Relaxed point defects in NiCo3Si4 (Pm)

Each is one defect in a periodic cell, named by the atoms that it adds and removes. Nearby atoms may have rearranged, and its site needn't be the most stable one. Unless it was free, the lattice is the bulk crystal's, which may come from another functional.

Sb in place of one Co atom (Co35Ni12SbSi48, net moment 0.4 μB), relaxed in r2SCAN:
96
Lattice="5.3248 -8.8094 0.0022 0 17.6188 0 -0.0163 0 11.8032" pbc="T T T"
Si 1.615 -1.715 0.184
Si 1.615 1.718 0.184
Si 1.707 4.442 0.346
Si 1.707 13.18 0.346
Si 1.701 7.362 0.365
Si 1.701 10.26 0.365
Ni -0.001 2.964 1.143
Ni 0.04 5.862 1.127
Ni 0.04 11.759 1.127
Ni -0.001 14.658 1.143
Ni 0.018 0.002 1.162
Ni 5.299 0.001 1.196
Co 2.685 -2.961 1.797
Co 2.685 2.963 1.797
Co 2.691 5.88 1.801
Co 2.692 8.811 1.812
Co 2.691 11.742 1.801
Sb 2.567 0.002 1.896
Si 4.324 -4.404 2.605
Si 4.324 4.407 2.605
Si 4.338 7.327 2.605
Si 4.338 10.295 2.605
Si 4.464 -1.653 2.695
Si 4.464 1.656 2.695
Si 0.996 2.991 3.315
Si 1.01 8.811 3.347
Si 0.996 14.631 3.315
Si 1.066 5.84 3.374
Si 1.066 11.781 3.374
Si 0.752 0.001 3.733
Co 2.65 -4.374 4.099
Co 2.621 -1.457 4.081
Co 2.621 1.459 4.08
Co 2.65 4.377 4.099
Co 2.659 7.333 4.105
Co 2.659 10.289 4.105
Co 5.284 -7.123 4.801
Co 5.291 -4.377 4.761
Co 5.308 -1.47 4.784
Co 5.308 1.473 4.784
Co 5.291 4.379 4.761
Co 5.284 7.126 4.801
Si 3.646 -2.925 5.55
Si 3.64 0.001 5.54
Si 3.646 2.928 5.55
Si 3.71 8.811 5.483
Si 3.605 -5.823 5.553
Si 3.605 5.826 5.553
Si 1.666 -1.488 6.27
Si 1.666 1.491 6.27
Si 1.671 4.39 6.253
Si 1.714 7.351 6.255
Si 1.714 10.271 6.255
Si 1.671 13.232 6.253
Ni 0.009 0.001 7.023
Ni -0.004 2.965 7.055
Ni 0.027 5.878 7.053
Ni 0.023 8.811 7.052
Ni 0.027 11.743 7.053
Ni -0.004 14.657 7.055
Co 2.674 -2.933 7.706
Co 2.667 0.001 7.694
Co 2.674 2.936 7.706
Co 2.667 5.854 7.701
Co 2.675 8.811 7.698
Co 2.667 11.767 7.701
Si 4.311 -4.39 8.505
Si 4.325 -1.471 8.49
Si 4.325 1.474 8.49
Si 4.311 4.393 8.505
Si 4.297 7.338 8.47
Si 4.297 10.283 8.47
Si 0.966 0.001 9.201
Si 0.97 2.95 9.202
Si 0.999 5.863 9.23
Si 0.999 8.811 9.231
Si 0.999 11.758 9.23
Si 0.97 14.671 9.202
Co 2.616 -1.483 9.976
Co 2.616 1.486 9.976
Co 2.625 4.391 9.997
Co 2.624 7.347 9.996
Co 2.624 10.275 9.996
Co 2.625 13.231 9.997
Co 5.244 -7.339 10.609
Co 5.244 7.342 10.609
Co 5.293 -4.416 10.66
Co 5.293 4.419 10.66
Co -0.009 7.322 10.657
Co -0.009 10.3 10.657
Si 3.729 0.001 11.214
Si 3.612 -5.874 11.418
Si 3.665 -2.947 11.419
Si 3.665 2.95 11.419
Si 3.612 5.877 11.418
Si 3.624 8.811 11.438

Sb in place of one Ni atom (Co36Ni11SbSi48, net moment 0.7 μB), relaxed in r2SCAN:
96
Lattice="5.3248 -8.8094 0.0022 0 17.6188 0 -0.0163 0 11.8032" pbc="T T T"
Si 1.834 -1.631 0.253
Si 1.834 1.631 0.253
Si 1.7 4.397 0.342
Si 1.708 7.317 0.346
Si 1.708 10.302 0.346
Si 1.7 13.221 0.342
Ni 0.032 2.956 1.141
Ni 0.031 5.862 1.15
Ni 0.026 8.809 1.135
Sb 5.26 8.809 1.066
Ni 0.031 11.757 1.15
Ni 0.032 14.663 1.141
Co 2.692 -2.943 1.812
Co 2.607 0 1.759
Co 2.692 2.943 1.812
Co 2.656 5.845 1.808
Co 2.695 8.809 1.785
Co 2.656 11.774 1.808
Si 4.321 -4.38 2.608
Si 4.323 -1.455 2.581
Si 4.323 1.455 2.581
Si 4.321 4.38 2.608
Si 4.246 7.107 2.768
Si 4.246 10.512 2.768
Si 1.024 2.941 3.345
Si 0.978 5.866 3.345
Si 0.985 8.809 3.321
Si 0.978 11.753 3.345
Si 1.024 14.678 3.345
Si 1.081 0 3.567
Co 2.665 -1.49 4.1
Co 2.665 1.49 4.1
Co 2.632 4.412 4.102
Co 2.579 7.346 4.146
Co 2.579 10.273 4.146
Co 2.632 13.207 4.102
Co 5.277 -7.313 4.793
Co 5.286 -4.424 4.759
Co 5.286 -1.465 4.756
Co 5.286 1.465 4.756
Co 5.286 4.424 4.759
Co 5.277 7.313 4.793
Si 3.643 -2.948 5.537
Si 3.643 0 5.537
Si 3.643 2.948 5.537
Si 3.608 -5.864 5.561
Si 3.608 5.864 5.561
Si 3.611 8.809 5.563
Si 1.692 -1.474 6.268
Si 1.692 1.474 6.268
Si 1.677 4.389 6.25
Si 1.663 7.339 6.285
Si 1.663 10.28 6.285
Si 1.677 13.23 6.25
Ni 0.009 2.938 7.045
Ni 0.006 5.851 7.05
Ni 0.006 11.768 7.05
Ni 0.009 14.68 7.045
Ni 0.004 0 7.055
Ni 0.014 8.809 7.055
Co 2.684 -2.935 7.699
Co 2.685 0 7.701
Co 2.684 2.935 7.699
Co 2.653 5.849 7.697
Co 2.664 8.809 7.729
Co 2.653 11.77 7.697
Si 4.299 -4.421 8.5
Si 4.34 -1.464 8.495
Si 4.34 1.464 8.495
Si 4.299 4.421 8.5
Si 4.295 7.322 8.485
Si 4.295 10.297 8.485
Si 0.988 0 9.223
Si 0.992 2.924 9.211
Si 0.956 5.822 9.211
Si 0.956 11.797 9.211
Si 0.992 14.695 9.211
Si 1.068 8.809 9.29
Co 2.644 -1.473 9.972
Co 2.644 1.473 9.972
Co 2.622 4.377 9.995
Co 2.611 7.137 9.963
Co 2.611 10.482 9.963
Co 2.622 13.242 9.995
Co 5.279 -7.341 10.673
Co 5.301 -4.434 10.659
Co 5.301 4.434 10.659
Co -0.015 7.329 10.651
Co 5.279 7.341 10.673
Co -0.015 10.29 10.651
Si 3.397 8.809 11.069
Si 3.625 -5.822 11.446
Si 3.699 -2.976 11.39
Si 3.647 0 11.404
Si 3.699 2.976 11.39
Si 3.625 5.822 11.446

Sb in place of one Si atom (Co36Ni12SbSi47, net moment 0.3 μB), relaxed in r2SCAN:
96
Lattice="5.3248 -8.8094 0.0022 0 17.6188 0 -0.0163 0 11.8032" pbc="T T T"
Si 1.674 -1.51 0.311
Si 1.674 4.45 0.312
Si 1.733 7.318 0.319
Si 1.733 13.241 0.319
Si 1.697 1.47 0.378
Si 1.673 10.28 0.366
Ni 0.01 -0.012 1.147
Ni 0.01 2.952 1.147
Ni 0.022 5.895 1.137
Ni 0.06 8.644 1.084
Ni 0.061 11.915 1.085
Ni 0.022 14.664 1.137
Co 2.677 -2.939 1.8
Co 2.602 -0.127 1.782
Co 2.603 3.067 1.782
Co 2.676 5.88 1.8
Co 2.69 8.798 1.795
Co 2.69 11.761 1.796
Sb 4.304 1.47 2.519
Si 4.324 -4.387 2.597
Si 4.315 -1.528 2.627
Si 4.315 4.47 2.627
Si 4.324 7.328 2.597
Si 4.32 10.279 2.59
Si 0.968 -0.017 3.341
Si 0.968 2.955 3.341
Si 1.008 5.867 3.342
Si 1.008 14.691 3.342
Si 1.065 8.754 3.371
Si 1.065 11.804 3.371
Co 2.657 -4.375 4.109
Co 2.627 -1.457 4.113
Co 2.627 4.396 4.114
Co 2.657 7.313 4.109
Co 2.652 10.279 4.1
Co 2.553 1.469 4.167
Co 5.282 -7.34 4.757
Co 5.29 -4.389 4.767
Co 5.298 -1.471 4.768
Co 5.298 4.411 4.769
Co 5.29 7.328 4.767
Co 0.009 10.279 4.797
Si 3.641 -5.864 5.533
Si 3.635 -2.92 5.547
Si 3.635 5.858 5.547
Si 3.641 8.803 5.532
Si 3.639 0.004 5.553
Si 3.639 2.935 5.553
Si 1.681 -1.461 6.265
Si 1.67 1.469 6.283
Si 1.681 4.4 6.265
Si 1.691 7.339 6.262
Si 1.707 10.279 6.265
Si 1.691 13.219 6.262
Ni 0.015 5.877 7.047
Ni 0.014 14.682 7.047
Ni 0.007 0.004 7.053
Ni 0.008 2.935 7.053
Ni 0.019 8.814 7.056
Ni 0.019 11.744 7.056
Co 2.674 -2.932 7.707
Co 2.673 0.002 7.719
Co 2.673 2.937 7.719
Co 2.674 5.871 7.707
Co 2.674 8.81 7.707
Co 2.674 11.748 7.707
Si 4.317 -4.403 8.496
Si 4.318 -1.466 8.498
Si 4.314 1.47 8.513
Si 4.318 4.405 8.498
Si 4.317 7.342 8.496
Si 4.313 10.279 8.51
Si 0.991 0.006 9.242
Si 0.991 2.933 9.242
Si 0.99 5.874 9.223
Si 0.993 8.816 9.239
Si 0.993 11.742 9.239
Si 0.991 14.684 9.223
Co 2.625 -1.474 9.985
Co 2.632 1.47 10.015
Co 2.625 4.414 9.985
Co 2.632 7.344 9.989
Co 2.626 10.279 10.001
Co 2.632 13.215 9.989
Co 5.28 -4.4 10.645
Co 5.293 -1.476 10.64
Co 5.293 4.415 10.64
Co 5.281 7.34 10.645
Co 5.294 -7.34 10.667
Co 5.283 1.47 10.67
Si 3.631 -5.879 11.424
Si 3.642 -2.932 11.412
Si 3.622 -0.024 11.42
Si 3.622 2.963 11.42
Si 3.642 5.871 11.412
Si 3.631 8.818 11.423
